Relaxed structures from a DFT study of Sn on Si's site at the 30° Shockley partial in Si (Fd-3m)

They can include metastable forms and reference structures, such as a clean host or a free molecule. Learned potentials proposed many of the starting structures, and made any amorphous part.

The defect in the perfect supercell (Si575Sn), relaxed in r2SCAN:
576
Lattice="20.0042 -18.8602 0 20.0042 18.8602 0 0 0 15.3993" pbc="T T T"
Si 20.004 -16.502 0.001
Si 22.226 -15.718 0.001
Si 15.559 -13.356 0.001
Si 22.224 -13.36 0.001
Si 17.782 -12.572 0
Si 24.446 -12.576 0.001
Si 11.113 -10.214 0
Si 17.781 -10.215 0
Si 24.445 -10.219 0.002
Si 13.336 -9.429 0
Si 20.003 -9.43 0
Si 26.666 -9.434 0.002
Si 13.336 -7.072 0
Si 20.001 -7.073 0
Si 26.64 -7.074 0.016
Si 8.892 -6.286 0
Si 15.558 -6.287 0
Si 22.222 -6.287 0.001
Si 28.852 -6.288 0.021
Si 8.891 -3.929 0
Si 15.559 -3.93 0
Si 22.225 -3.93 0
Si 35.563 -3.927 0.003
Si 4.446 -3.143 0
Si 11.114 -3.143 0
Si 17.781 -3.145 0
Si 24.447 -3.143 0.001
Si 31.105 -3.101 0.021
Si 4.445 -0.786 0
Si 11.114 -0.786 0
Si 17.782 -0.788 0
Si 24.449 -0.785 0
Si 31.107 -0.754 0.017
Si 37.788 -0.784 0.001
Si 0.002 0 0.001
Si 6.668 -0.001 0
Si 13.336 -0.001 0
Si 20.004 -0.001 0
Si 26.671 0.002 0.001
Si 33.341 0.008 0.002
Si 6.668 2.356 0
Si 13.337 2.356 0
Si 20.005 2.356 0
Si 26.672 2.36 0
Si 33.341 2.364 0.002
Si 8.891 3.141 0.001
Si 15.56 3.139 -0.001
Si 22.227 3.143 0
Si 28.893 3.149 0.001
Si 35.564 3.148 0.001
Si 8.889 5.497 0.001
Si 15.561 5.496 0
Si 22.228 5.5 0
Si 28.894 5.505 0
Si 11.113 6.285 0.001
Si 17.783 6.284 0.001
Si 24.45 6.287 0
Si 31.117 6.289 0
Si 11.112 8.644 0.003
Si 17.785 8.641 0.002
Si 24.451 8.645 0
Si 13.352 9.391 0.025
Si 20.007 9.429 0.001
Si 26.673 9.432 0
Si 20.009 11.787 0
Si 26.674 11.789 0
Si 15.6 12.572 0.025
Si 22.231 12.573 0
Si 22.228 14.931 0
Si 17.782 15.717 0.001
Si 13.421 11.727 0.14
Si 18.893 -15.716 1.926
Si 18.891 -13.359 1.926
Si 25.56 -13.36 1.925
Si 14.447 -12.571 1.926
Si 21.113 -12.574 1.926
Si 14.447 -10.214 1.925
Si 21.112 -10.217 1.926
Si 27.781 -10.218 1.926
Si 10.002 -9.429 1.925
Si 16.669 -9.429 1.925
Si 23.334 -9.432 1.927
Si 10.003 -7.072 1.924
Si 16.668 -7.072 1.925
Si 23.322 -7.074 1.931
Si 30.006 -7.077 1.925
Si 12.225 -6.286 1.924
Si 18.89 -6.288 1.925
Si 25.538 -6.286 1.937
Si 5.557 -3.928 1.925
Si 12.225 -3.929 1.925
Si 18.892 -3.931 1.925
Si 25.558 -3.928 1.926
Si 32.232 -3.927 1.924
Si 7.78 -3.143 1.925
Si 14.447 -3.144 1.925
Si 21.114 -3.144 1.925
Si 27.782 -3.142 1.925
Si 34.454 -3.14 1.928
Si 1.113 -0.785 1.926
Si 7.78 -0.787 1.925
Si 14.448 -0.787 1.925
Si 21.116 -0.787 1.925
Si 27.781 -0.783 1.926
Si 34.452 -0.782 1.926
Si 3.336 0.001 1.926
Si 10.002 -0.002 1.925
Si 16.671 -0.003 1.924
Si 23.338 0 1.925
Si 29.998 0.022 1.937
Si 36.675 0.002 1.925
Si 3.334 2.358 1.925
Si 10.002 2.355 1.926
Si 16.672 2.354 1.924
Si 23.339 2.357 1.925
Si 30.002 2.374 1.931
Si 36.674 2.359 1.925
Si 5.557 3.143 1.925
Si 12.225 3.14 1.925
Si 18.894 3.141 1.925
Si 25.561 3.145 1.925
Si 32.228 3.149 1.927
Si 12.226 5.497 1.926
Si 18.895 5.499 1.925
Si 25.561 5.502 1.925
Si 32.229 5.505 1.926
Si 7.779 6.285 1.925
Si 14.456 6.263 1.936
Si 21.117 6.286 1.925
Si 27.783 6.29 1.925
Si 14.46 8.613 1.942
Si 21.118 8.643 1.925
Si 27.784 8.647 1.925
Si 10 9.427 1.928
Si 16.676 9.426 1.929
Si 23.34 9.43 1.925
Si 16.703 11.786 1.942
Si 23.342 11.788 1.925
Si 18.917 12.574 1.936
Si 25.563 12.575 1.924
Si 18.896 14.932 1.926
Si 21.118 15.718 1.926
Si 32.231 -6.288 1.963
Si 11.113 -10.214 3.85
Si 13.335 -9.429 3.85
Si 13.335 -7.072 3.85
Si 8.893 -6.286 3.849
Si 15.556 -6.287 3.849
Si 28.893 -6.287 3.849
Si 8.891 -3.929 3.85
Si 15.558 -3.93 3.85
Si 28.895 -3.929 3.849
Si 11.114 -3.144 3.85
Si 17.781 -3.146 3.849
Si 31.117 -3.141 3.849
Si 11.114 -0.787 3.85
Si 17.782 -0.79 3.848
Si 13.336 -0.002 3.85
Si 20.004 -0.001 3.849
Si 20.006 2.356 3.849
Si 22.227 3.143 3.849
Si 22.229 5.5 3.849
Si 24.45 6.287 3.849
Si 24.452 8.645 3.849
Si 26.673 9.433 3.849
Si 26.676 11.79 3.848
Si 20.004 -16.502 3.85
Si 22.227 -15.717 3.85
Si 15.558 -13.358 3.85
Si 22.226 -13.36 3.85
Si 17.78 -12.573 3.85
Si 24.449 -12.574 3.85
Si 17.779 -10.216 3.85
Si 24.447 -10.217 3.85
Si 20.001 -9.431 3.851
Si 26.67 -9.431 3.85
Si 19.997 -7.074 3.852
Si 26.668 -7.073 3.85
Si 22.217 -6.287 3.855
Si 22.225 -3.929 3.85
Si 35.565 -3.929 3.851
Si 4.447 -3.142 3.85
Si 24.448 -3.142 3.851
Si 4.447 -0.785 3.85
Si 24.448 -0.785 3.851
Si 31.116 -0.782 3.85
Si 37.786 -0.785 3.85
Si 0.001 0 3.85
Si 6.669 0 3.85
Si 26.67 0.002 3.851
Si 33.34 0.003 3.85
Si 6.669 2.357 3.85
Si 13.337 2.354 3.85
Si 26.671 2.36 3.851
Si 33.34 2.36 3.85
Si 8.891 3.142 3.85
Si 15.563 3.131 3.854
Si 35.562 3.144 3.85
Si 28.891 3.154 3.855
Si 8.891 5.5 3.85
Si 15.566 5.485 3.857
Si 28.893 5.509 3.852
Si 11.114 6.284 3.85
Si 17.785 6.282 3.852
Si 31.117 6.29 3.85
Si 11.115 8.642 3.851
Si 17.787 8.64 3.852
Si 13.339 9.425 3.852
Si 20.009 9.428 3.852
Si 13.339 11.785 3.87
Si 20.021 11.786 3.857
Si 15.564 12.573 3.852
Si 22.239 12.574 3.854
Si 22.23 14.932 3.85
Si 17.784 15.717 3.85
Si 18.892 -15.717 5.775
Si 18.892 -13.359 5.775
Si 25.561 -13.36 5.775
Si 14.446 -12.572 5.775
Si 21.114 -12.574 5.775
Si 14.446 -10.215 5.775
Si 21.113 -10.217 5.775
Si 27.783 -10.217 5.775
Si 10.002 -9.428 5.775
Si 16.668 -9.43 5.775
Si 23.336 -9.431 5.775
Si 10.003 -7.071 5.775
Si 16.665 -7.073 5.775
Si 23.335 -7.073 5.775
Si 30.005 -7.073 5.775
Si 12.225 -6.286 5.775
Si 18.885 -6.287 5.775
Si 25.558 -6.287 5.775
Si 32.228 -6.286 5.775
Si 5.559 -3.928 5.775
Si 12.225 -3.93 5.775
Si 18.891 -3.93 5.775
Si 25.56 -3.929 5.775
Si 32.229 -3.927 5.775
Si 7.781 -3.143 5.775
Si 14.447 -3.145 5.775
Si 21.113 -3.143 5.775
Si 27.783 -3.143 5.775
Si 34.452 -3.142 5.775
Si 1.112 -0.785 5.775
Si 7.781 -0.786 5.775
Si 14.448 -0.788 5.775
Si 21.114 -0.786 5.775
Si 27.783 -0.785 5.775
Si 34.452 -0.785 5.775
Si 3.335 0 5.775
Si 10.003 -0.001 5.775
Si 16.673 -0.009 5.775
Si 23.336 0.001 5.775
Si 30.005 0.003 5.775
Si 36.675 0.001 5.775
Si 16.675 2.346 5.775
Si 3.334 2.358 5.775
Si 10.003 2.356 5.775
Si 23.337 2.358 5.775
Si 30.005 2.361 5.775
Si 36.674 2.358 5.775
Si 5.557 3.143 5.775
Si 12.226 3.141 5.775
Si 18.895 3.139 5.775
Si 25.559 3.145 5.775
Si 32.228 3.146 5.775
Si 12.226 5.498 5.775
Si 18.898 5.497 5.775
Si 25.561 5.503 5.775
Si 32.228 5.503 5.775
Si 7.779 6.286 5.775
Si 14.45 6.28 5.775
Si 21.119 6.285 5.775
Si 27.781 6.295 5.775
Si 14.451 8.638 5.775
Si 21.121 8.642 5.775
Si 27.783 8.65 5.775
Si 10.002 9.429 5.775
Si 16.673 9.428 5.775
Si 23.343 9.43 5.775
Si 16.677 11.787 5.775
Si 23.351 11.787 5.775
Si 18.9 12.573 5.775
Si 25.569 12.575 5.775
Si 18.896 14.931 5.775
Si 21.118 15.717 5.775
Si 20.004 -16.502 7.7
Si 22.227 -15.717 7.7
Si 15.558 -13.358 7.699
Si 22.226 -13.36 7.7
Si 17.78 -12.573 7.699
Si 24.449 -12.574 7.7
Si 11.113 -10.214 7.7
Si 17.779 -10.216 7.699
Si 24.447 -10.217 7.699
Si 13.335 -9.429 7.7
Si 20.001 -9.431 7.699
Si 26.67 -9.431 7.699
Si 13.335 -7.072 7.7
Si 19.997 -7.074 7.697
Si 26.668 -7.073 7.7
Si 8.893 -6.286 7.701
Si 15.556 -6.287 7.7
Si 22.216 -6.287 7.695
Si 28.893 -6.287 7.701
Si 8.892 -3.929 7.7
Si 15.558 -3.93 7.7
Si 22.225 -3.929 7.699
Si 28.895 -3.929 7.701
Si 35.565 -3.929 7.699
Si 4.447 -3.142 7.7
Si 11.114 -3.144 7.7
Si 17.781 -3.146 7.7
Si 24.447 -3.142 7.699
Si 31.117 -3.141 7.701
Si 4.447 -0.785 7.699
Si 11.114 -0.787 7.7
Si 17.782 -0.79 7.701
Si 24.448 -0.785 7.699
Si 31.116 -0.782 7.699
Si 37.786 -0.785 7.7
Si 0.001 0 7.7
Si 6.669 0 7.7
Si 13.336 -0.002 7.7
Si 20.004 -0.001 7.7
Si 26.67 0.002 7.699
Si 33.34 0.003 7.699
Si 6.669 2.357 7.7
Si 13.337 2.354 7.7
Si 20.006 2.356 7.7
Si 26.671 2.36 7.699
Si 33.34 2.36 7.699
Si 8.891 3.142 7.7
Si 15.563 3.132 7.696
Si 22.227 3.143 7.7
Si 35.562 3.145 7.699
Si 28.891 3.154 7.695
Si 8.891 5.5 7.7
Si 15.566 5.485 7.693
Si 22.229 5.5 7.701
Si 28.893 5.509 7.697
Si 11.114 6.284 7.699
Si 17.785 6.282 7.698
Si 24.45 6.287 7.7
Si 31.117 6.29 7.699
Si 11.115 8.642 7.698
Si 17.787 8.64 7.698
Si 24.452 8.645 7.7
Si 13.339 9.425 7.698
Si 20.009 9.428 7.698
Si 26.673 9.433 7.701
Si 13.339 11.785 7.68
Si 20.021 11.786 7.693
Si 26.676 11.79 7.701
Si 15.564 12.573 7.698
Si 22.239 12.574 7.696
Si 22.23 14.932 7.699
Si 17.784 15.717 7.699
Si 18.892 -15.716 9.624
Si 18.891 -13.359 9.624
Si 25.56 -13.36 9.624
Si 14.447 -12.571 9.624
Si 21.113 -12.574 9.624
Si 14.447 -10.214 9.624
Si 21.112 -10.217 9.624
Si 27.781 -10.218 9.624
Si 10.002 -9.429 9.625
Si 16.669 -9.429 9.624
Si 23.334 -9.432 9.623
Si 10.003 -7.071 9.625
Si 16.668 -7.072 9.624
Si 23.322 -7.074 9.618
Si 30.005 -7.077 9.625
Si 12.225 -6.286 9.625
Si 18.89 -6.288 9.624
Si 25.538 -6.286 9.613
Si 32.231 -6.288 9.587
Si 5.557 -3.928 9.625
Si 12.225 -3.929 9.625
Si 18.892 -3.931 9.625
Si 25.558 -3.928 9.623
Si 32.232 -3.927 9.625
Si 7.78 -3.143 9.625
Si 14.447 -3.144 9.625
Si 21.114 -3.144 9.624
Si 27.782 -3.142 9.625
Si 34.454 -3.14 9.622
Si 1.113 -0.785 9.624
Si 7.78 -0.787 9.624
Si 14.448 -0.787 9.625
Si 21.116 -0.787 9.625
Si 27.781 -0.783 9.623
Si 34.452 -0.782 9.624
Si 3.336 0 9.624
Si 10.002 -0.002 9.624
Si 16.671 -0.003 9.625
Si 23.338 0 9.625
Si 29.998 0.022 9.613
Si 36.675 0.002 9.624
Si 3.334 2.358 9.624
Si 10.002 2.355 9.624
Si 16.672 2.354 9.625
Si 23.339 2.357 9.625
Si 30.002 2.374 9.618
Si 36.674 2.359 9.624
Si 5.557 3.143 9.624
Si 12.225 3.14 9.624
Si 18.894 3.141 9.625
Si 25.561 3.145 9.624
Si 32.228 3.149 9.623
Si 12.226 5.497 9.624
Si 18.895 5.499 9.625
Si 25.561 5.502 9.625
Si 32.229 5.505 9.624
Si 7.779 6.285 9.624
Si 14.456 6.264 9.614
Si 21.117 6.286 9.625
Si 27.783 6.29 9.624
Si 14.46 8.613 9.608
Si 21.118 8.643 9.624
Si 27.784 8.647 9.625
Si 10 9.427 9.622
Si 16.676 9.426 9.621
Si 23.34 9.43 9.625
Si 16.703 11.786 9.608
Si 23.342 11.788 9.625
Si 18.916 12.573 9.614
Si 25.563 12.575 9.625
Si 18.896 14.931 9.624
Si 21.118 15.718 9.624
Si 13.42 11.727 11.411
Si 20.004 -16.502 11.549
Si 22.226 -15.718 11.549
Si 15.559 -13.356 11.549
Si 22.224 -13.36 11.549
Si 17.782 -12.572 11.549
Si 24.446 -12.576 11.549
Si 11.113 -10.214 11.55
Si 17.78 -10.215 11.549
Si 24.444 -10.219 11.548
Si 13.336 -9.429 11.55
Si 20.003 -9.43 11.549
Si 26.666 -9.434 11.548
Si 13.336 -7.072 11.55
Si 20.001 -7.073 11.549
Si 26.64 -7.074 11.533
Si 8.892 -6.286 11.55
Si 15.558 -6.287 11.55
Si 22.222 -6.287 11.549
Si 28.852 -6.288 11.528
Si 8.891 -3.929 11.55
Si 15.559 -3.93 11.55
Si 22.225 -3.93 11.549
Si 35.563 -3.927 11.547
Si 4.446 -3.143 11.55
Si 11.114 -3.143 11.55
Si 17.781 -3.145 11.55
Si 24.448 -3.143 11.549
Si 31.105 -3.101 11.528
Si 4.445 -0.786 11.549
Si 11.114 -0.786 11.55
Si 17.782 -0.788 11.55
Si 24.449 -0.785 11.549
Si 31.107 -0.754 11.533
Si 37.788 -0.784 11.549
Si 0.001 0 11.549
Si 6.668 -0.001 11.549
Si 13.336 -0.001 11.55
Si 20.004 -0.001 11.55
Si 26.671 0.002 11.549
Si 33.341 0.008 11.548
Si 6.667 2.356 11.549
Si 13.337 2.356 11.55
Si 20.005 2.356 11.55
Si 26.672 2.36 11.549
Si 33.341 2.364 11.548
Si 8.891 3.141 11.549
Si 22.227 3.143 11.55
Si 28.893 3.149 11.549
Si 35.564 3.148 11.549
Si 8.889 5.497 11.549
Si 15.561 5.496 11.55
Si 22.228 5.5 11.55
Si 28.894 5.505 11.55
Si 11.113 6.285 11.549
Si 17.783 6.284 11.549
Si 24.45 6.287 11.55
Si 31.117 6.289 11.549
Si 11.112 8.644 11.547
Si 17.785 8.642 11.548
Si 24.451 8.645 11.55
Si 13.352 9.391 11.525
Si 20.007 9.429 11.549
Si 26.673 9.432 11.55
Si 20.009 11.787 11.549
Si 26.674 11.789 11.55
Si 15.599 12.572 11.526
Si 22.228 14.931 11.55
Si 17.782 15.717 11.549
Si 28.892 -3.927 11.552
Si 15.56 3.139 11.55
Si 22.231 12.573 11.55
Si 18.899 -15.709 13.475
Si 18.895 -13.354 13.474
Si 25.549 -13.372 13.474
Si 14.447 -12.572 13.474
Si 21.117 -12.571 13.474
Si 14.447 -10.215 13.474
Si 21.115 -10.215 13.474
Si 27.761 -10.245 13.474
Si 10.002 -9.429 13.474
Si 16.669 -9.43 13.474
Si 23.337 -9.43 13.474
Si 10.003 -7.071 13.474
Si 16.668 -7.073 13.474
Si 23.332 -7.072 13.474
Si 29.839 -7.132 13.475
Si 12.225 -6.286 13.475
Si 18.89 -6.287 13.474
Si 25.553 -6.286 13.474
Sn 32.228 -6.287 13.475
Si 5.557 -3.928 13.475
Si 12.225 -3.929 13.474
Si 18.892 -3.93 13.474
Si 25.558 -3.929 13.474
Si 32.228 -3.753 13.475
Si 7.78 -3.143 13.475
Si 14.447 -3.144 13.474
Si 21.115 -3.144 13.474
Si 27.779 -3.14 13.474
Si 34.476 -3.103 13.475
Si 1.11 -0.788 13.475
Si 7.78 -0.786 13.474
Si 14.448 -0.787 13.474
Si 21.116 -0.787 13.474
Si 27.782 -0.782 13.474
Si 34.471 -0.755 13.474
Si 3.332 -0.004 13.475
Si 10.003 0 13.475
Si 16.671 -0.003 13.474
Si 23.338 0 13.474
Si 30.003 0.009 13.474
Si 36.689 0.02 13.475
Si 3.329 2.352 13.475
Si 10.003 2.357 13.475
Si 16.672 2.353 13.474
Si 23.338 2.358 13.474
Si 30.004 2.365 13.474
Si 36.682 2.372 13.474
Si 5.551 3.134 13.475
Si 12.225 3.143 13.475
Si 18.894 3.142 13.475
Si 25.561 3.145 13.475
Si 32.229 3.146 13.474
Si 12.225 5.501 13.475
Si 18.894 5.499 13.475
Si 25.561 5.502 13.474
Si 32.229 5.503 13.474
Si 7.765 6.265 13.475
Si 14.449 6.284 13.475
Si 21.117 6.286 13.475
Si 27.783 6.29 13.474
Si 14.453 8.642 13.475
Si 21.117 8.644 13.475
Si 27.784 8.647 13.474
Si 9.972 9.392 13.475
Si 16.675 9.426 13.475
Si 23.34 9.43 13.475
Si 16.673 11.783 13.475
Si 23.342 11.788 13.475
Si 18.895 12.572 13.475
Si 25.563 12.575 13.475
Si 18.892 14.93 13.475
Si 21.115 15.715 13.475
Si 28.892 -3.927 15.397
